Relaxed point defects in BeCu2SnSe4 (I-42m)

Each is one defect in a periodic cell, named by the atoms that it adds and removes. Nearby atoms may have rearranged, and its site needn't be the most stable one. Unless it was free, the lattice is the bulk crystal's, which may come from another functional.

One Se vacancy (Be6Cu12Se23Sn6, charge -2), loosely relaxed in r2SCAN+rVV10:
47
Lattice="2.7506 -8.2519 -5.6107 2.7506 8.2519 -5.6107 8.2519 -2.7506 5.6107" pbc="T T T"
Cu 5.511 -2.851 -8.442
Cu 8.525 -0.196 -8.146
Cu 5.322 3.027 -8.133
Se 6.975 -1.522 -7.067
Se 3.987 1.474 -7.066
Se 4.061 -4.01 -6.94
Be 2.809 -2.767 -5.619
Be 8.246 -2.754 -5.624
Sn 5.529 0.02 -5.566
Be 2.776 2.763 -5.635
Be 8.267 2.753 -5.581
Sn 5.191 -5.785 -5.17
Se 7.027 -3.982 -4.297
Se 12.514 -4.008 -4.153
Se 9.474 -1.512 -4.218
Se 4.006 3.957 -4.229
Se 3.969 -1.483 -4.145
Se 7.035 1.565 -4.134
Cu 8.276 -5.426 -2.873
Cu 5.562 -2.737 -2.896
Cu 10.942 -2.76 -2.825
Cu 8.25 -0.021 -2.814
Cu 2.826 0.117 -2.767
Cu 5.467 2.772 -2.757
Se 4.507 -4.414 -1.557
Se 6.608 -6.526 -1.549
Se 1.164 -1.078 -1.496
Se 9.773 1.244 -1.45
Se 6.774 4.299 -1.455
Se 9.776 -4.277 -1.399
Se 6.708 -1.217 -1.423
Se 4.23 1.338 -1.3
Be 10.654 5.16 -0.273
Sn 8.234 -8.21 -0.196
Sn 2.779 -2.788 -0.243
Sn 8.259 -2.721 -0.012
Be 5.455 0.038 -0.015
Sn 8.208 2.718 -0.003
Se 9.828 -6.718 1.423
Se 6.755 -4.28 1.427
Se 4.254 -1.209 1.398
Se 9.82 -1.197 1.398
Se 6.731 1.207 1.471
Cu 8.303 -5.514 2.809
Cu 5.515 -2.707 2.766
Cu 8.355 0.052 2.807
Se 7.151 -1.577 4.118

One Se vacancy (Be6Cu12Se23Sn6, charge -1, atomic moments summing to 0.7 μB), loosely relaxed in r2SCAN+rVV10:
47
Lattice="2.7506 -8.2519 -5.6107 2.7506 8.2519 -5.6107 8.2519 -2.7506 5.6107" pbc="T T T"
Cu 5.497 -2.824 -8.446
Cu 8.528 -0.178 -8.128
Cu 5.342 3.033 -8.118
Se 6.975 -1.521 -7.071
Se 3.986 1.477 -7.078
Se 4.07 -4.016 -6.954
Be 2.823 -2.759 -5.655
Be 8.215 -2.786 -5.638
Sn 5.523 0.02 -5.581
Sn 5.183 -5.795 -5.193
Se 7.006 -4.007 -4.278
Se 12.531 -3.995 -4.198
Se 3.977 -1.494 -4.17
Se 9.438 -1.545 -4.198
Se 7.043 1.555 -4.163
Se 3.98 3.938 -4.2
Cu 8.277 -5.434 -2.871
Cu 5.561 -2.735 -2.899
Cu 10.964 -2.771 -2.849
Cu 8.252 -0.009 -2.814
Cu 2.84 0.1 -2.792
Cu 5.483 2.749 -2.782
Se 6.727 -6.603 -1.463
Se 4.422 -4.274 -1.464
Se 1.228 -1.147 -1.502
Se 9.778 1.247 -1.455
Se 6.758 4.295 -1.469
Se 9.785 -4.273 -1.418
Se 6.713 -1.211 -1.437
Se 4.225 1.341 -1.325
Be 10.665 5.167 -0.333
Sn 2.744 -2.769 -0.081
Be 5.472 0.061 -0.051
Sn 8.241 -8.248 -0.044
Be 5.523 -5.487 0.013
Sn 8.265 -2.72 -0.032
Be 11.013 -0.005 -0.036
Sn 8.205 2.723 -0.017
Se 9.85 -6.732 1.416
Se 6.759 -4.255 1.429
Se 4.248 -1.173 1.393
Se 9.809 -1.211 1.406
Se 6.737 1.21 1.457
Cu 8.302 -5.525 2.778
Cu 5.494 -2.695 2.751
Cu 8.352 0.054 2.807
Se 7.083 -1.517 4.122

One Cu vacancy (Be6Cu11Se24Sn6, charge -1), loosely relaxed in r2SCAN+rVV10:
47
Lattice="2.7506 -8.2519 -5.6107 2.7506 8.2519 -5.6107 8.2519 -2.7506 5.6107" pbc="T T T"
Cu 5.51 -2.747 -8.432
Se 3.99 -3.978 -7.055
Se 4.079 1.611 -7.074
Se 7.001 -1.492 -7.034
Sn 5.455 -5.514 -5.583
Be 8.249 -2.728 -5.621
Sn 5.458 0.052 -5.63
Be 2.784 2.717 -5.643
Se 3.907 -6.948 -4.153
Se 7.024 -3.98 -4.186
Se 12.527 -3.947 -4.162
Se 3.993 -1.539 -4.177
Se 9.511 -1.523 -4.177
Se 7.029 1.519 -4.173
Se 3.986 3.983 -4.182
Cu 5.434 -8.217 -2.858
Cu 8.256 -5.512 -2.814
Cu 5.467 -2.83 -2.752
Cu 2.751 -0.02 -2.811
Cu 8.251 -0.021 -2.811
Cu 5.495 2.739 -2.804
Cu 8.248 5.488 -2.82
Cu 11.049 -2.693 -2.72
Se 4.18 -4.351 -1.462
Se 9.753 -9.775 -1.429
Se 6.734 -6.746 -1.435
Se 9.767 -4.255 -1.435
Se 1.231 -1.262 -1.433
Se 6.72 -1.254 -1.437
Se 4.248 1.239 -1.417
Se 9.764 1.227 -1.432
Se 6.728 4.266 -1.428
Sn 8.287 -8.204 0.023
Be 5.482 -5.473 -0.036
Be 10.969 -5.522 0.003
Sn 2.787 -2.781 -0.028
Sn 8.253 -2.749 0.004
Be 0.052 0.022 0
Be 5.494 -0.005 -0.011
Sn 8.275 2.77 -0.002
Se 6.741 -4.285 1.431
Se 4.259 -1.219 1.443
Se 9.783 -1.225 1.434
Se 6.744 1.229 1.419
Se 9.848 -6.795 1.46
Cu 8.284 -5.56 2.754
Cu 8.247 -0.015 2.813

One Be vacancy (Be5Cu12Se24Sn6, charge -2), loosely relaxed in r2SCAN+rVV10:
47
Lattice="2.7506 -8.2519 -5.6107 2.7506 8.2519 -5.6107 8.2519 -2.7506 5.6107" pbc="T T T"
Cu 5.465 -2.762 -8.441
Se 7.034 -1.519 -7.071
Se 3.978 1.517 -7.061
Se 4.005 -4 -7.013
Be 2.755 -2.766 -5.616
Be 8.281 -2.738 -5.635
Sn 5.515 0 -5.646
Be 2.756 2.765 -5.62
Sn 5.459 -5.535 -5.511
Se 3.968 -7.069 -4.221
Se 12.551 -3.97 -4.181
Se 7.054 -3.948 -4.183
Se 4 -1.513 -4.19
Se 9.509 -1.499 -4.202
Se 7.019 1.519 -4.179
Se 4.004 3.988 -4.198
Cu 2.804 -5.547 -2.861
Cu 5.501 -8.205 -2.839
Cu 8.253 -5.512 -2.813
Cu 5.494 -2.767 -2.799
Cu 11.009 -2.814 -2.83
Cu 2.749 -0.047 -2.784
Cu 8.248 -0.016 -2.815
Cu 5.494 2.741 -2.796
Cu 11.035 2.715 -2.773
Se 9.764 -9.78 -1.436
Se 6.73 -6.725 -1.416
Se 4.257 -4.288 -1.426
Se 9.75 -4.259 -1.409
Se 1.216 -1.236 -1.446
Se 6.732 -1.242 -1.417
Se 9.73 1.232 -1.404
Se 4.242 1.254 -1.407
Se 6.748 4.257 -1.429
Sn 8.309 -8.279 -0.094
Sn 2.716 -2.704 -0.084
Be 5.505 -5.495 -0.006
Sn 8.242 -2.748 0.047
Be 5.481 0.006 -0.008
Sn 8.284 2.807 0.086
Se 9.772 -6.748 1.42
Se 4.263 -1.244 1.412
Se 6.726 1.217 1.426
Se 6.73 -4.297 1.46
Se 9.787 -1.22 1.452
Cu 5.508 -2.721 2.812
Cu 8.22 -0.007 2.836

One Be vacancy (Be5Cu12Se24Sn6, charge -1, atomic moments summing to 0.8 μB), loosely relaxed in r2SCAN+rVV10:
47
Lattice="2.7506 -8.2519 -5.6107 2.7506 8.2519 -5.6107 8.2519 -2.7506 5.6107" pbc="T T T"
Cu 5.436 -2.746 -8.451
Se 7.02 -1.518 -7.075
Se 3.987 1.514 -7.059
Se 4.003 -4.005 -7.006
Be 2.76 -2.764 -5.608
Be 8.277 -2.738 -5.639
Sn 5.516 0.001 -5.638
Be 8.25 2.743 -5.611
Be 2.76 2.767 -5.623
Sn 5.481 -5.521 -5.513
Se 3.954 -7.068 -4.245
Se 12.55 -3.954 -4.208
Se 7.057 -3.945 -4.171
Se 3.999 -1.51 -4.179
Se 9.505 -1.511 -4.194
Se 7.018 1.513 -4.17
Se 3.992 3.988 -4.183
Cu 5.483 -8.193 -2.855
Cu 2.818 -5.545 -2.863
Cu 8.253 -5.511 -2.813
Cu 5.492 -2.768 -2.799
Cu 11.017 -2.817 -2.824
Cu 2.749 -0.038 -2.785
Cu 8.251 -0.021 -2.811
Cu 5.497 2.746 -2.796
Cu 11.036 2.721 -2.778
Se 9.768 -9.771 -1.452
Se 1.229 -1.245 -1.456
Se 6.727 -6.731 -1.423
Se 4.259 -4.284 -1.422
Se 9.751 -4.268 -1.4
Se 6.73 -1.247 -1.412
Se 9.729 1.233 -1.403
Se 4.248 1.252 -1.404
Se 6.752 4.259 -1.43
Sn 8.293 -8.292 -0.082
Sn 2.702 -2.716 -0.071
Sn 8.251 -2.742 0.042
Be 5.489 0.007 -0.004
Sn 8.286 2.806 0.085
Se 9.77 -6.757 1.435
Se 4.254 -1.243 1.42
Se 6.73 1.218 1.433
Se 6.728 -4.304 1.451
Se 9.796 -1.218 1.45
Cu 5.521 -2.716 2.798
Cu 8.231 -0.009 2.823

One Sn vacancy (Be6Cu12Se24Sn5, charge -4), relaxed in r2SCAN+rVV10:
47
Lattice="2.7506 -8.2519 -5.6107 2.7506 8.2519 -5.6107 8.2519 -2.7506 5.6107" pbc="T T T"
Cu 5.596 -2.713 -8.332
Cu 8.182 -0.085 -8.335
Cu 5.445 2.737 -8.323
Se 3.981 -3.983 -7.055
Se 6.932 -1.445 -6.886
Se 4.075 1.469 -6.901
Be 8.187 -2.688 -5.715
Be 2.836 2.695 -5.699
Sn 5.491 -5.505 -5.608
Be 13.739 -2.764 -5.588
Be 2.814 -2.672 -5.575
Be 8.178 2.662 -5.577
Sn 5.507 5.457 -5.621
Sn 10.966 0.02 -5.536
Se 4.043 -1.464 -4.316
Se 6.956 1.459 -4.319
Se 7.024 -3.978 -4.184
Se 9.474 -1.598 -4.183
Se 3.963 3.982 -4.176
Se 3.958 -7.029 -4.138
Se 12.525 -3.983 -4.133
Cu 5.445 -2.692 -2.892
Cu 2.792 -0.08 -2.903
Cu 8.228 0.046 -2.949
Cu 5.538 2.678 -2.899
Cu 8.258 -5.511 -2.817
Cu 10.992 2.731 -2.805
Cu 8.225 5.483 -2.826
Cu 11.07 -2.661 -2.72
Se 6.758 -1.223 -1.476
Se 4.256 1.223 -1.467
Se 9.739 -9.785 -1.403
Se 6.73 -6.744 -1.449
Se 4.315 -4.253 -1.442
Se 9.772 -4.255 -1.439
Se 1.235 -1.225 -1.421
Se 9.774 1.174 -1.447
Se 6.685 4.258 -1.447
Be 5.516 -0.004 -0.055
Sn 8.286 2.78 -0.074
Sn 8.266 -2.734 0.017
Se 9.83 -6.691 1.423
Se 6.704 -4.301 1.413
Se 4.261 -1.206 1.407
Se 9.804 -1.205 1.44
Se 6.752 1.227 1.392
Cu 8.245 -0.024 2.816

One Sn vacancy (Be6Cu12Se24Sn5, charge -3, atomic moments summing to 0.8 μB), relaxed in r2SCAN+rVV10:
47
Lattice="2.7506 -8.2519 -5.6107 2.7506 8.2519 -5.6107 8.2519 -2.7506 5.6107" pbc="T T T"
Be 5.492 -0.012 -11.199
Cu 5.594 -2.721 -8.352
Cu 8.2 -0.095 -8.35
Cu 5.449 2.739 -8.329
Se 3.98 -3.986 -7.049
Se 6.962 -1.479 -6.927
Se 4.053 1.489 -6.923
Be 8.186 -2.701 -5.671
Be 2.814 2.685 -5.663
Sn 5.495 -5.503 -5.612
Be 2.817 -2.664 -5.57
Be 8.185 2.668 -5.572
Sn 5.511 5.474 -5.618
Sn 10.981 0.028 -5.541
Se 4.078 -1.436 -4.364
Se 6.932 1.427 -4.355
Se 7.01 -3.984 -4.173
Se 9.462 -1.562 -4.165
Se 3.98 3.969 -4.162
Se 3.968 -7.024 -4.139
Se 12.508 -4.001 -4.143
Cu 5.429 -2.678 -2.9
Cu 2.815 -0.1 -2.911
Cu 8.206 0.076 -2.926
Cu 5.568 2.666 -2.908
Cu 8.253 -5.51 -2.811
Cu 10.991 2.736 -2.806
Cu 8.229 5.483 -2.819
Cu 11.069 -2.642 -2.736
Se 6.745 -1.225 -1.468
Se 4.252 1.225 -1.468
Se 9.739 -9.783 -1.397
Se 6.728 -6.751 -1.443
Se 4.308 -4.246 -1.431
Se 9.771 -4.249 -1.446
Se 1.238 -1.226 -1.422
Se 9.779 1.18 -1.438
Se 6.68 4.264 -1.445
Be 5.514 0.003 -0.05
Sn 8.264 2.76 -0.07
Sn 8.26 -2.736 0.005
Se 9.829 -6.691 1.432
Se 6.712 -4.289 1.417
Se 4.274 -1.211 1.412
Se 9.793 -1.229 1.449
Se 6.746 1.225 1.405
Cu 8.246 -0.026 2.818

One interstitial Se atom (Be6Cu12Se25Sn6, charge -2), loosely relaxed in r2SCAN+rVV10:
49
Lattice="2.7506 -8.2519 -5.6107 2.7506 8.2519 -5.6107 8.2519 -2.7506 5.6107" pbc="T T T"
Cu 5.551 -2.648 -8.387
Cu 8.316 -0.048 -8.36
Se 7.161 -1.582 -6.959
Se 3.977 1.687 -6.956
Se 4.132 -4.037 -6.937
Sn 5.525 0.013 -5.715
Be 2.854 -2.755 -5.621
Sn 11.045 -0.027 -5.555
Be 8.232 2.719 -5.557
Be 2.727 2.781 -5.556
Sn 5.402 5.395 -5.597
Sn 5.646 -5.496 -5.48
Be 8.329 -2.742 -5.539
Se 4.005 -1.508 -4.17
Se 4.093 -7.024 -4.133
Se 7.14 -3.949 -4.08
Se 9.49 -1.505 -4.132
Se 6.992 1.53 -4.147
Se 3.912 3.955 -4.109
Se 11.478 -5.536 -4
Se 12.811 -3.515 -3.947
Cu 2.8 -5.509 -2.819
Cu 5.497 -2.772 -2.815
Cu 2.704 -0.014 -2.846
Cu 8.243 -5.559 -2.745
Cu 10.992 -2.566 -2.672
Cu 8.222 0.022 -2.743
Cu 5.459 2.745 -2.743
Se 10.037 1.048 -1.585
Se 1.22 -1.264 -1.451
Se 6.594 4.476 -1.502
Se 9.823 -9.752 -1.426
Se 4.287 -4.284 -1.402
Se 9.83 -4.28 -1.44
Se 6.74 -1.295 -1.425
Se 4.222 1.173 -1.431
Se 6.737 -6.755 -1.347
Sn 7.68 2.14 -0.733
Sn 8.297 -2.79 0.011
Be 5.365 -0.178 -0.034
Be 0.104 0.046 -0.043
Se 9.866 -6.726 1.39
Se 6.74 -4.283 1.445
Se 4.197 -1.355 1.397
Se 9.73 -1.204 1.454
Se 6.404 0.95 1.502
Cu 8.293 -5.521 2.71
Cu 5.557 -2.764 2.827
Cu 8.24 0.128 2.798

One interstitial Se atom (Be6Cu12Se25Sn6, charge -1, atomic moments summing to 0.8 μB), loosely relaxed in r2SCAN+rVV10:
49
Lattice="2.7506 -8.2519 -5.6107 2.7506 8.2519 -5.6107 8.2519 -2.7506 5.6107" pbc="T T T"
Cu 5.497 -2.69 -8.367
Cu 8.311 -0.06 -8.355
Se 7.096 -1.561 -6.965
Se 4.076 -4.056 -6.934
Se 4.015 1.655 -6.939
Be 2.821 -2.756 -5.611
Be 8.313 -2.751 -5.567
Sn 5.52 0.004 -5.648
Sn 11.041 -0.029 -5.559
Be 8.258 2.732 -5.589
Be 2.735 2.779 -5.562
Sn 5.405 5.396 -5.584
Sn 5.64 -5.501 -5.514
Se 3.998 -1.517 -4.169
Se 7.021 1.529 -4.172
Se 4.114 -7.005 -4.135
Se 7.12 -3.963 -4.107
Se 9.473 -1.5 -4.141
Se 3.924 3.945 -4.097
Se 11.526 -5.481 -4.019
Se 12.804 -3.48 -3.92
Cu 8.26 -5.562 -2.772
Cu 2.806 -5.504 -2.816
Cu 5.497 -2.778 -2.822
Cu 2.712 -0.016 -2.834
Cu 8.214 0.039 -2.736
Cu 5.523 2.731 -2.748
Cu 10.945 -2.54 -2.641
Se 9.997 1.099 -1.567
Se 6.661 4.452 -1.496
Se 9.827 -9.751 -1.419
Se 6.751 -6.764 -1.37
Se 4.284 -4.274 -1.403
Se 9.808 -4.282 -1.437
Se 1.228 -1.268 -1.439
Se 6.728 -1.298 -1.428
Se 4.236 1.177 -1.439
Sn 7.677 2.137 -0.689
Sn 8.287 -2.782 0.01
Be 5.351 -0.193 -0.028
Be 0.123 0.057 -0.033
Se 9.851 -6.735 1.412
Se 6.743 -4.281 1.438
Se 4.188 -1.362 1.41
Se 9.745 -1.218 1.444
Se 6.427 0.951 1.474
Cu 8.293 -5.512 2.71
Cu 5.586 -2.736 2.809
Cu 8.239 0.088 2.761

One interstitial Cu atom (Be6Cu13Se24Sn6, charge +1), loosely relaxed in r2SCAN+rVV10:
49
Lattice="2.7506 -8.2519 -5.6107 2.7506 8.2519 -5.6107 8.2519 -2.7506 5.6107" pbc="T T T"
Cu 5.496 -2.749 -8.423
Cu 8.24 -0.007 -8.409
Cu 5.501 2.737 -8.425
Se 3.975 -4.004 -7.083
Se 6.99 -1.501 -7.038
Se 3.987 1.528 -7.039
Be 2.759 -8.206 -5.628
Sn 5.493 -5.488 -5.63
Be 8.248 -2.702 -5.625
Sn 5.51 0.024 -5.604
Be 8.232 2.721 -5.611
Be 2.8 2.764 -5.608
Se 3.997 -7.011 -4.18
Se 7.052 -3.991 -4.209
Se 12.563 -3.923 -4.151
Se 3.976 -1.532 -4.205
Se 9.481 -1.5 -4.159
Se 3.991 3.992 -4.158
Se 7.037 1.508 -4.13
Cu 5.427 -2.875 -2.911
Cu 11.01 -2.735 -2.812
Cu 5.5 2.751 -2.804
Cu 8.207 -5.452 -2.733
Cu 2.806 -0.123 -2.707
Cu 8.257 -0.018 -2.699
Se 9.769 -9.742 -1.45
Se 9.802 -4.274 -1.458
Se 6.664 -1.327 -1.451
Se 6.709 4.318 -1.461
Se 6.726 -6.742 -1.425
Se 4.249 -4.287 -1.415
Se 1.198 -1.259 -1.41
Se 4.262 1.24 -1.446
Se 9.805 1.316 -1.41
Sn 8.252 -8.245 -0.003
Be 11.02 -5.526 -0.041
Sn 8.255 -2.857 -0.003
Sn 2.76 -2.741 0.009
Be 5.464 -0.004 -0.025
Cu 8.26 -0.043 0.001
Sn 8.261 2.915 0.008
Se 9.802 -6.741 1.411
Se 6.695 -4.297 1.449
Se 9.85 -1.31 1.449
Se 4.277 -1.208 1.448
Se 6.702 1.299 1.407
Cu 8.311 -5.467 2.7
Cu 8.253 -0.019 2.699
Cu 5.512 -2.741 2.799

One interstitial Be atom (Be7Cu12Se24Sn6, charge +2), loosely relaxed in r2SCAN+rVV10:
49
Lattice="2.7506 -8.2519 -5.6107 2.7506 8.2519 -5.6107 8.2519 -2.7506 5.6107" pbc="T T T"
Cu 5.523 -2.729 -8.406
Se 4.025 -4.009 -7.069
Se 6.991 -1.458 -7.028
Se 4.025 1.596 -7.042
Be 2.786 -8.158 -5.616
Sn 5.535 -5.487 -5.609
Be 2.815 -2.8 -5.623
Be 8.238 -2.656 -5.619
Sn 5.484 0.044 -5.588
Be 8.233 2.72 -5.597
Be 2.847 2.783 -5.602
Se 4.013 -6.969 -4.168
Se 7.093 -3.976 -4.192
Se 3.998 -1.522 -4.171
Se 9.523 -1.505 -4.162
Se 12.624 -3.872 -4.11
Se 7.018 1.513 -4.136
Se 3.998 3.998 -4.141
Cu 5.512 -2.817 -2.867
Cu 5.488 -8.223 -2.794
Cu 2.818 -5.443 -2.788
Cu 11.066 -2.695 -2.79
Cu 8.258 -0.024 -2.807
Cu 5.493 2.742 -2.798
Cu 8.237 -5.442 -2.723
Cu 2.79 -0.153 -2.684
Se 9.898 -4.313 -1.488
Se 4.256 1.225 -1.453
Se 6.653 4.353 -1.478
Se 9.772 -9.721 -1.437
Se 6.741 -6.72 -1.422
Se 4.307 -4.221 -1.393
Se 1.175 -1.263 -1.39
Se 6.843 -1.284 -1.287
Se 9.657 1.262 -1.277
Sn 8.271 -8.214 0.013
Sn 8.278 -3.072 0.026
Sn 2.757 -2.726 0.028
Be 5.423 0.001 -0.013
Sn 8.258 3.093 0.025
Be 8.271 -0.009 0.078
Se 9.733 -1.29 1.334
Se 6.81 1.278 1.317
Se 9.799 -6.713 1.448
Se 6.628 -4.323 1.536
Se 4.265 -1.18 1.457
Cu 8.273 -0.002 2.738
Cu 8.274 -5.48 2.757
Cu 5.479 -2.693 2.842

One interstitial Be atom (Be7Cu12Se24Sn6, charge +1, atomic moments summing to 0.7 μB), loosely relaxed in r2SCAN+rVV10:
49
Lattice="2.7506 -8.2519 -5.6107 2.7506 8.2519 -5.6107 8.2519 -2.7506 5.6107" pbc="T T T"
Cu 5.528 -2.715 -8.413
Cu 8.244 0.032 -8.39
Se 4.034 -3.988 -7.063
Se 6.994 -1.458 -7.009
Se 4.013 1.6 -7.033
Be 2.804 -8.154 -5.629
Sn 5.552 -5.478 -5.629
Be 2.837 -2.812 -5.619
Be 8.23 -2.664 -5.592
Sn 5.463 0.032 -5.581
Be 8.225 2.726 -5.573
Be 2.842 2.784 -5.57
Se 4.026 -6.972 -4.177
Se 7.107 -3.981 -4.159
Se 3.986 -1.533 -4.156
Se 9.522 -1.495 -4.156
Se 7.004 1.511 -4.156
Se 12.65 -3.852 -4.135
Se 4.014 4.021 -4.144
Cu 2.813 -5.459 -2.795
Cu 5.519 -2.811 -2.849
Cu 11.069 -2.694 -2.804
Cu 8.252 -0.01 -2.818
Cu 5.498 2.746 -2.796
Cu 8.226 5.564 -2.761
Cu 8.266 -5.462 -2.711
Cu 2.731 -0.098 -2.748
Se 10.023 -4.416 -1.553
Se 4.249 1.217 -1.474
Se 6.642 4.362 -1.453
Se 9.775 -9.711 -1.436
Se 6.742 -6.711 -1.406
Se 4.305 -4.229 -1.393
Se 1.185 -1.261 -1.402
Se 6.78 -1.201 -1.315
Se 9.65 1.253 -1.255
Sn 8.274 -8.205 0.017
Sn 8.248 -3.148 -0.044
Sn 2.783 -2.707 0.024
Be 5.415 0.028 -0.043
Sn 8.258 3.082 0.035
Be 8.243 -0.056 0.06
Se 9.738 -1.25 1.323
Se 6.812 1.268 1.308
Se 9.799 -6.706 1.459
Se 4.281 -1.157 1.46
Se 6.567 -4.389 1.606
Cu 8.254 -5.507 2.795
Cu 8.283 0.01 2.761

One interstitial Sn atom (Be6Cu12Se24Sn7, charge +2), loosely relaxed in r2SCAN+rVV10:
49
Lattice="2.7506 -8.2519 -5.6107 2.7506 8.2519 -5.6107 8.2519 -2.7506 5.6107" pbc="T T T"
Cu 5.428 -2.762 -8.454
Se 6.966 -1.458 -7.153
Se 4.072 1.439 -7.137
Se 4.022 -4.035 -6.995
Be 8.143 -2.601 -5.754
Be 2.868 2.553 -5.75
Sn 5.605 -5.541 -5.597
Be 2.787 -2.785 -5.588
Sn 5.504 -0.029 -5.621
Be 8.244 2.702 -5.616
Sn 5.49 5.44 -5.641
Sn 10.007 -4.483 -4.679
Se 9.472 -1.464 -4.266
Se 4.052 -7.016 -4.242
Se 7.066 -3.924 -4.189
Se 12.765 -3.746 -4.176
Se 4.046 -1.59 -4.193
Se 7.003 1.493 -4.179
Se 3.955 3.878 -4.221
Cu 5.545 -8.25 -2.885
Cu 2.804 -5.54 -2.892
Cu 8.326 -5.536 -2.782
Cu 5.484 -2.815 -2.752
Cu 10.99 -2.794 -2.841
Cu 2.84 -0.115 -2.799
Cu 8.209 -0.019 -2.797
Cu 11.006 2.638 -2.788
Cu 5.504 2.728 -2.782
Cu 8.26 5.437 -2.804
Se 6.73 -6.747 -1.462
Se 1.262 -1.303 -1.486
Se 9.873 1.027 -1.496
Se 6.597 4.394 -1.508
Se 4.252 -4.349 -1.436
Se 6.737 -1.295 -1.442
Se 4.294 1.177 -1.447
Se 9.783 -4.268 -1.348
Sn 8.331 -8.238 -0.099
Be 5.411 -0.158 -0.051
Be 0.144 0.042 -0.105
Sn 8.172 -2.807 0.051
Sn 9.232 1.68 0.929
Se 9.805 -6.759 1.416
Se 9.857 -1.361 1.402
Se 4.24 -1.342 1.413
Se 6.718 -4.378 1.482
Se 6.488 0.939 1.502
Cu 8.298 -0.039 2.752
Se 7.067 -1.569 4.116

One interstitial Sn atom (Be6Cu12Se24Sn7, charge +1, atomic moments summing to 0.8 μB), loosely relaxed in r2SCAN+rVV10:
49
Lattice="2.7506 -8.2519 -5.6107 2.7506 8.2519 -5.6107 8.2519 -2.7506 5.6107" pbc="T T T"
Cu 5.476 -2.763 -8.44
Se 6.981 -1.458 -7.115
Se 4.08 1.45 -7.108
Se 4.028 -4.04 -7.011
Be 8.175 -2.621 -5.758
Be 2.847 2.571 -5.762
Sn 5.597 -5.534 -5.603
Be 2.796 -2.793 -5.605
Sn 5.513 -0.027 -5.611
Be 8.24 2.699 -5.614
Sn 5.495 5.439 -5.632
Sn 10.026 -4.481 -4.688
Se 9.483 -1.459 -4.264
Se 4.054 -7.024 -4.238
Se 7.067 -3.933 -4.193
Se 4.041 -1.596 -4.193
Se 7.001 1.504 -4.173
Se 3.957 3.882 -4.23
Se 12.785 -3.736 -4.137
Cu 5.541 -8.25 -2.859
Cu 2.802 -5.539 -2.894
Cu 8.302 -5.545 -2.788
Cu 5.487 -2.824 -2.756
Cu 10.997 -2.766 -2.821
Cu 2.817 -0.12 -2.809
Cu 8.191 -0.03 -2.811
Cu 5.488 2.723 -2.787
Cu 11.012 2.665 -2.799
Cu 8.271 5.457 -2.818
Se 1.257 -1.306 -1.474
Se 9.866 1.028 -1.532
Se 4.275 1.179 -1.461
Se 6.606 4.386 -1.534
Se 6.73 -6.75 -1.44
Se 4.253 -4.349 -1.435
Se 9.783 -4.275 -1.361
Se 6.733 -1.298 -1.445
Sn 8.336 -8.237 -0.086
Be 5.407 -0.141 -0.061
Be 0.13 0.029 -0.086
Sn 8.171 -2.82 0.033
Sn 9.236 1.676 0.924
Se 9.809 -6.75 1.414
Se 9.84 -1.368 1.39
Se 4.242 -1.317 1.404
Se 6.709 -4.371 1.474
Se 6.475 0.924 1.504
Cu 8.286 -0.064 2.759
Se 7.062 -1.577 4.141

Se in place of one Cu atom (Be6Cu11Se25Sn6, charge +1), loosely relaxed in r2SCAN+rVV10:
48
Lattice="2.7506 -8.2519 -5.6107 2.7506 8.2519 -5.6107 8.2519 -2.7506 5.6107" pbc="T T T"
Se 4.908 2.401 -8.959
Cu 5.503 -2.754 -8.424
Cu 8.261 -0.013 -8.319
Se 3.983 -3.983 -7.059
Se 7.002 -1.538 -7.018
Se 3.813 1.303 -6.851
Be 2.873 -2.619 -5.693
Sn 5.583 -5.404 -5.64
Be 8.266 -2.746 -5.602
Sn 11.042 -0.064 -5.583
Be 2.752 2.825 -5.553
Sn 5.634 0.028 -5.511
Se 4.106 -7.156 -4.299
Se 12.558 -3.984 -4.199
Se 4.075 -1.521 -4.157
Se 4.022 4.004 -4.155
Se 7.055 -3.951 -4.124
Se 9.467 -1.545 -4.145
Se 7.106 1.583 -4.111
Cu 10.928 -2.881 -2.861
Cu 8.215 -5.559 -2.799
Cu 2.799 -0.019 -2.843
Cu 8.274 -0.008 -2.78
Cu 5.511 2.737 -2.782
Cu 10.955 2.809 -2.753
Cu 5.509 -2.8 -2.7
Se 9.787 -9.795 -1.462
Se 1.31 -1.264 -1.453
Se 6.747 -6.76 -1.381
Se 4.274 -4.317 -1.379
Se 9.708 -4.286 -1.43
Se 6.737 -1.209 -1.416
Se 4.264 1.239 -1.431
Se 9.783 1.244 -1.412
Se 6.733 4.284 -1.422
Be 5.561 -5.454 0.013
Sn 2.826 -2.773 0
Sn 8.268 -2.691 0.021
Be 5.513 0.028 0
Sn 8.248 2.768 0.001
Se 9.638 -6.398 1.239
Se 4.255 -1.166 1.444
Se 6.743 1.242 1.439
Se 6.743 -4.196 1.463
Se 9.809 -1.199 1.472
Cu 5.45 -2.712 2.792
Cu 8.242 -0.004 2.806
Be 8.262 -2.827 5.507
